Relaxed structures: P21/m Zn3Mo2O9(10-2) on P42/mnm TiO2(110)

1 cell of Zn3Mo2O9(10-2) on 5 of TiO2(110), with [010] along [1-11]; the film is strained by +3.0% and −4.8% in the plane and +1.0% along its normal. The learned potential PET-MAD placed the film on the substrate, for up to three pairs of terminations. DFT then relaxed up to 6 Å on each side of the interface, with the rest of the substrate held and the rest of the film rigid, and the same atoms of each slab alone.

The interface (20 Mo, 210 O, 60 Ti and 30 Zn atoms), relaxed in r2SCAN+rVV10:
320
Lattice="2.9574 6.4877 0 -11.8296 6.4877 0 0 0 53.76" pbc="T T F"
O -11.819 6.484 6.796
O -8.862 6.484 6.796
O -5.905 6.484 6.796
O -2.947 6.484 6.796
O 0.01 6.484 6.796
O -1.474 2.026 7.924
O -7.388 4.46 7.93
O -4.43 4.46 7.93
O -1.473 4.46 7.93
O 1.485 4.46 7.93
Ti -10.333 6.491 7.858
Ti -7.375 6.491 7.858
Ti -4.418 6.491 7.858
Ti -1.461 6.491 7.858
Ti 1.497 6.491 7.858
O -10.346 8.514 7.924
O -7.389 8.514 7.924
O -4.431 8.514 7.924
O -1.474 8.514 7.924
O -7.388 10.948 7.93
Ti -5.911 3.245 8.252
Ti -2.954 3.245 8.252
Ti 0.003 3.245 8.252
Ti -8.869 9.732 8.252
Ti -5.911 9.732 8.252
O 0 0.003 9.335
O -8.872 6.491 9.335
O -5.915 6.491 9.335
O -2.957 6.491 9.335
O 0 6.491 9.335
O -2.957 3.242 10.049
O 0 3.242 10.049
O -8.872 9.73 10.049
O -5.915 9.73 10.049
O -2.957 9.73 10.049
Ti -11.818 6.487 11.186
Ti -8.861 6.487 11.186
Ti -5.903 6.487 11.186
Ti -2.946 6.487 11.186
Ti 0.012 6.487 11.186
O -1.479 1.298 11.295
O -7.394 5.187 11.295
O -4.437 5.187 11.295
O -1.48 5.187 11.295
O 1.478 5.187 11.295
O -10.351 7.786 11.295
O -7.394 7.786 11.295
O -4.436 7.786 11.295
O -1.479 7.786 11.295
O -7.395 11.675 11.295
Ti -4.437 3.243 11.407
Ti -1.479 3.243 11.407
Ti 1.478 3.243 11.407
Ti -7.394 9.731 11.407
Ti -4.437 9.731 11.407
O -5.915 3.244 12.583
O -2.957 3.244 12.583
O 0 3.244 12.583
O -8.872 9.732 12.583
O -5.915 9.732 12.583
O 0 0 13.287
O -8.872 6.488 13.287
O -5.915 6.488 13.287
O -2.957 6.488 13.287
O 0 6.488 13.287
O -1.479 1.974 14.557
Ti -5.915 3.244 14.557
Ti -2.957 3.244 14.557
Ti 0 3.244 14.557
O -7.394 4.514 14.557
O -4.436 4.514 14.557
O -1.479 4.514 14.557
O 1.479 4.514 14.557
Ti -10.351 6.488 14.557
Ti -7.394 6.488 14.557
Ti -4.436 6.488 14.557
Ti -1.479 6.488 14.557
Ti 1.479 6.488 14.557
O -10.351 8.462 14.557
O -7.394 8.462 14.557
O -4.436 8.462 14.557
O -1.479 8.462 14.557
Ti -8.872 9.732 14.557
Ti -5.915 9.732 14.557
O -7.394 11.001 14.557
O 0 0 15.827
O -8.872 6.488 15.827
O -5.915 6.488 15.827
O -2.957 6.488 15.827
O 0 6.488 15.827
O -5.915 3.244 16.531
O -2.957 3.244 16.531
O 0 3.244 16.531
O -8.872 9.732 16.531
O -5.915 9.732 16.531
Ti 0 0 17.8
O -1.479 1.27 17.8
Ti -4.436 3.244 17.8
Ti -1.479 3.244 17.8
Ti 1.479 3.244 17.8
O -7.394 5.218 17.8
O -4.436 5.218 17.8
O -1.479 5.218 17.8
O 1.479 5.218 17.8
Ti -8.872 6.488 17.8
Ti -5.915 6.488 17.8
Ti -2.957 6.488 17.8
Ti 0 6.488 17.8
O -10.351 7.758 17.8
O -7.394 7.758 17.8
O -4.436 7.758 17.8
O -1.479 7.758 17.8
Ti -7.394 9.732 17.8
Ti -4.436 9.732 17.8
O -7.394 11.706 17.8
O -5.915 3.244 19.07
O -2.957 3.244 19.07
O 0 3.244 19.07
O -8.872 9.732 19.07
O -5.915 9.732 19.07
O 0 0 19.774
O -8.872 6.488 19.774
O -5.915 6.488 19.774
O -2.957 6.488 19.774
O 0 6.488 19.774
Ti -1.453 6.493 20.934
O -7.377 4.522 21.044
O -4.453 4.531 21.042
O -1.495 4.532 21.008
O 1.48 4.527 21.003
Ti -7.459 6.48 20.975
Ti -4.463 6.49 20.955
Ti 1.55 6.487 21.011
O -7.383 11.011 21.035
O -1.487 1.963 21.066
Ti -5.921 3.249 21.124
Ti -2.966 3.246 21.137
Ti -0.015 3.266 21.052
Ti -10.37 6.508 21.117
O -10.352 8.445 21.066
O -7.383 8.446 21.056
O -4.432 8.438 21.059
O -1.482 8.437 21.062
Ti -8.857 9.747 21.06
Ti -5.92 9.733 21.15
O -8.843 6.44 22.312
O -0.025 6.429 22.322
O -5.894 6.488 22.328
O -2.959 6.471 22.318
O 2.932 6.47 22.318
O -2.996 3.301 23.012
O -0.011 3.374 22.955
O -8.841 9.789 22.967
O -5.884 9.767 23.043
O -2.975 9.732 23.053
Ti -5.919 6.549 24.133
Ti -2.966 6.473 24.105
Ti -0.016 6.521 24.122
O -10.299 7.772 24.135
O -1.564 1.281 24.216
Ti -10.365 9.679 24.173
Ti -8.879 6.457 24.277
O -7.378 7.762 24.314
Ti -0.009 0.107 24.412
Ti -1.526 3.29 24.409
O -7.338 5.26 24.436
O -4.418 7.728 24.439
O -1.492 7.713 24.439
Ti -4.413 9.741 24.419
O -7.424 11.759 24.356
Ti -4.451 3.276 24.489
O -4.442 5.274 24.458
O -1.505 5.263 24.466
Ti -7.428 9.762 24.45
O 1.45 5.286 24.587
O 0.032 3.11 25.437
O -2.962 3.227 25.523
O -8.927 9.793 25.467
O -5.924 9.695 25.626
O -2.985 9.682 25.623
O 0.036 0.491 26.198
O -8.946 6.576 26.218
Zn 1.766 4.722 26.676
O -6.195 7.037 27.038
O 0.429 6.037 27.26
Mo 0.046 1.898 27.46
Mo -7.752 6.283 27.502
Zn -5.592 9.071 27.482
O -1.454 2.739 27.599
O -10.434 9.479 27.617
O -7.527 4.561 27.779
O -4.463 4.57 27.774
O -8.534 11.358 27.843
Zn -5.747 3.224 27.857
Zn -4.203 6.363 28.233
Zn -2.935 3.681 28.403
O -2.166 5.717 28.439
O -4.005 8.295 28.395
O -1.031 8.269 28.442
Mo -0.621 6.561 28.614
O -8.42 7.058 28.91
O 0.194 1.054 28.996
O -6.738 9.49 28.975
Mo -8.097 10.566 29.342
Zn -9.95 7.577 29.964
O -2.169 3.248 30.15
O 0.07 6.173 30.189
O -9.382 9.635 30.176
O -5.799 3.66 30.293
O -4.637 6.343 30.278
O -7.614 11.892 30.381
Zn -3.863 8.342 30.451
Mo -5.698 5.194 31.174
O -7.279 5.942 31.231
Mo -1.479 2.874 31.709
O -2.573 7.579 31.817
O -5.13 9.08 31.76
O -1.176 1.143 31.941
O 0.057 3.749 31.93
O -10.009 7.614 31.857
Zn 0.654 5.768 32.075
Zn -11.267 6.266 32.329
Zn -9.795 9.514 32.327
Zn -8.408 6.771 32.575
O -7.815 8.791 32.721
O -6.577 11.395 32.707
O -5.181 4.955 32.837
O -9.579 11.411 32.799
O -2.618 3.459 32.893
Mo -6.285 9.668 32.951
O -0.5 6.548 33.444
Mo -2.075 7.323 33.484
Zn -3.893 4.24 34.118
O -7.664 6.267 34.286
O -3.185 6.25 34.372
O -1.959 8.847 34.386
O -11.383 6.75 34.471
O -10.156 9.347 34.48
O -5.684 9.333 34.567
Zn -9.445 11.36 34.736
Mo 0.563 1.789 35.369
O -1.007 2.576 35.406
Mo -7.057 5.932 35.9
O 1.105 5.651 35.96
O -8.159 10.642 36.015
O -6.761 4.206 36.139
O -3.765 4.189 36.056
O -5.529 6.812 36.129
Zn -4.931 8.831 36.274
Zn -5.023 2.841 36.527
Zn -3.551 6.09 36.525
Zn -2.163 3.347 36.773
O -1.571 5.367 36.919
O -0.333 7.97 36.906
O -10.766 8.018 37.035
O -3.335 7.987 36.997
Mo -0.041 6.243 37.149
O -8.203 6.522 37.091
O -6.085 9.612 37.642
Mo -7.66 10.386 37.682
Zn -9.479 7.303 38.316
O -1.42 2.843 38.484
O -8.77 9.314 38.57
O -7.544 11.91 38.584
O -5.139 3.326 38.67
O -3.912 5.922 38.678
O 0.561 5.909 38.766
Zn -3.201 7.935 38.935
Mo -5.022 4.852 39.567
O -6.592 5.639 39.604
Mo -0.813 2.507 40.098
O -1.915 7.217 40.213
O -4.48 8.714 40.158
O -0.517 0.782 40.338
O 0.715 3.388 40.327
O -9.35 7.252 40.254
Zn 1.313 5.407 40.472
Zn -10.609 5.904 40.726
Zn -9.137 9.153 40.724
Zn -7.749 6.41 40.972
O -7.157 8.43 41.117
O -5.918 11.033 41.104
O -4.522 4.594 41.233
O -8.92 11.05 41.196
O -1.959 3.097 41.289
Mo -5.627 9.306 41.347
O 0.181 6.192 41.823
Mo -1.382 6.976 41.859
Zn -3.245 3.903 42.508
O -2.475 5.873 42.727
O -7.045 5.956 42.715
O -1.262 8.518 42.736
O -10.743 6.42 42.838
O -9.502 9.002 42.895
O -5.019 8.955 42.951
Zn -8.82 11.041 43.158
O -0.407 2.341 43.642
Mo -10.692 7.967 43.699
O 1.662 5.453 44.239
Mo -6.402 5.583 44.31
O -6.099 3.857 44.525
O -3.198 3.926 44.475
O -4.869 6.435 44.54
O -7.649 10.387 44.55
Zn -4.275 8.504 44.741
Zn -4.351 2.425 44.834
Zn -2.824 5.85 44.807
Zn -1.518 3.12 44.983
O -2.655 7.656 45.311
O -10.326 7.697 45.391
O -0.899 4.997 45.476
O -7.517 6.163 45.54
O 0.47 7.84 45.466
Mo 0.646 6.01 45.562
O -5.527 9.272 45.997
Mo -7.093 10.047 46.186
Zn -8.953 6.953 46.536
O -8.16 8.808 46.934
O 1.454 5.625 46.991
O -6.844 11.631 46.995

The strained slab of P21/m Zn3Mo2O9(10-2) alone (20 Mo, 90 O and 30 Zn atoms), relaxed in r2SCAN+rVV10:
140
Lattice="2.9574 6.4877 0 -11.8296 6.4877 0 0 0 34.56" pbc="T T F"
O -0.24 0.539 6.805
O -8.524 6.537 6.804
O 1.075 3.35 6.891
Zn 1.876 5.211 7.268
Mo -0.01 2.12 7.624
O -1.576 2.896 7.787
O 0.474 6.006 8.313
Mo -7.756 6.157 8.257
O -7.569 4.333 8.367
O -6.211 7.159 8.375
O -8.585 10.955 8.423
O -4.444 4.508 8.481
Zn -5.578 9.046 8.856
Zn -5.698 3.252 8.976
Zn -4.272 6.311 8.996
Zn -2.823 3.665 9.051
O -2.215 5.728 9.234
O 0.526 1.778 9.265
O -3.897 8.238 9.335
O -1.002 8.311 9.269
Mo -0.688 6.586 9.497
O -8.806 6.716 9.551
Mo -8.233 10.688 10.119
O -6.689 9.823 10.205
Zn -10.123 7.623 10.658
O -2.083 3.216 10.839
O -9.444 9.666 10.91
O -8.204 12.232 10.983
O -5.842 3.66 11.063
O -0.098 6.233 11.115
O -4.612 6.278 11.073
Zn -3.85 8.261 11.303
Mo -5.723 5.198 11.949
O -7.28 6 11.966
Mo -1.481 2.871 12.449
O -10.013 7.609 12.614
O -2.577 7.574 12.573
O -5.107 9.048 12.564
O -1.18 1.139 12.698
O 0.053 3.745 12.687
Zn 0.65 5.764 12.832
Zn -11.271 6.261 13.085
Zn -9.799 9.51 13.083
Zn -8.412 6.767 13.332
O -7.819 8.787 13.477
O -6.581 11.39 13.464
O -2.622 3.454 13.649
O -5.185 4.95 13.593
O -9.583 11.407 13.556
Mo -6.289 9.663 13.707
O -0.504 6.544 14.2
Mo -2.079 7.319 14.24
Zn -3.897 4.235 14.875
O -7.668 6.263 15.043
O -3.188 6.246 15.129
O -1.963 8.842 15.143
O -11.387 6.746 15.228
O -10.16 9.342 15.236
O -5.688 9.329 15.324
Zn -9.449 11.355 15.493
Mo 0.559 1.784 16.125
O -1.01 2.571 16.162
O 1.101 5.647 16.716
Mo -7.061 5.927 16.656
O -3.769 4.185 16.812
O -8.163 10.637 16.771
O -6.765 4.202 16.896
O -5.533 6.808 16.885
Zn -4.935 8.827 17.03
Zn -5.027 2.837 17.284
Zn -3.555 6.086 17.282
Zn -2.167 3.342 17.53
O -1.575 5.362 17.675
O -0.336 7.966 17.662
O -8.207 6.517 17.848
O -10.77 8.014 17.792
O -3.338 7.982 17.754
Mo -0.045 6.239 17.906
O -6.089 9.607 18.399
Mo -7.664 10.382 18.439
Zn -9.482 7.299 19.073
O -1.424 2.838 19.241
O -8.774 9.309 19.327
O -7.548 11.905 19.341
O -5.143 3.321 19.426
O -3.916 5.918 19.435
O 0.557 5.904 19.522
Zn -3.205 7.931 19.691
Mo -5.026 4.848 20.324
O -6.596 5.634 20.36
Mo -0.817 2.503 20.855
O -4.484 8.71 20.914
O -9.354 7.248 21.011
O -1.918 7.213 20.97
O -0.521 0.777 21.094
O 0.712 3.383 21.084
Zn 1.309 5.403 21.229
Zn -10.613 5.9 21.482
Zn -9.141 9.149 21.48
Zn -7.753 6.406 21.728
O -7.161 8.426 21.874
O -5.922 11.029 21.86
O -1.963 3.093 22.046
O -4.526 4.589 21.99
O -8.924 11.046 21.952
Mo -5.63 9.302 22.104
O 0.177 6.188 22.579
Mo -1.386 6.972 22.615
Zn -3.249 3.899 23.264
O -2.478 5.869 23.484
O -7.048 5.951 23.471
O -1.266 8.514 23.492
O -10.747 6.416 23.595
O -9.506 8.997 23.651
O -5.023 8.95 23.708
Zn -8.824 11.036 23.915
O -0.411 2.337 24.398
Mo -10.696 7.963 24.455
O 1.658 5.449 24.996
Mo -6.406 5.578 25.067
O -3.202 3.922 25.232
O -6.103 3.852 25.282
O -4.872 6.43 25.296
O -7.653 10.382 25.306
Zn -4.279 8.5 25.498
Zn -4.355 2.421 25.591
Zn -2.828 5.846 25.563
Zn -1.522 3.116 25.74
O -10.33 7.693 26.148
O -2.659 7.652 26.067
O -0.903 4.993 26.233
O 0.466 7.835 26.223
Mo 0.642 6.005 26.319
O -7.521 6.158 26.297
O -5.531 9.268 26.754
Mo -7.097 10.042 26.942
Zn -8.957 6.949 27.292
O 1.45 5.62 27.747
O -8.164 8.804 27.69
O -6.848 11.626 27.752
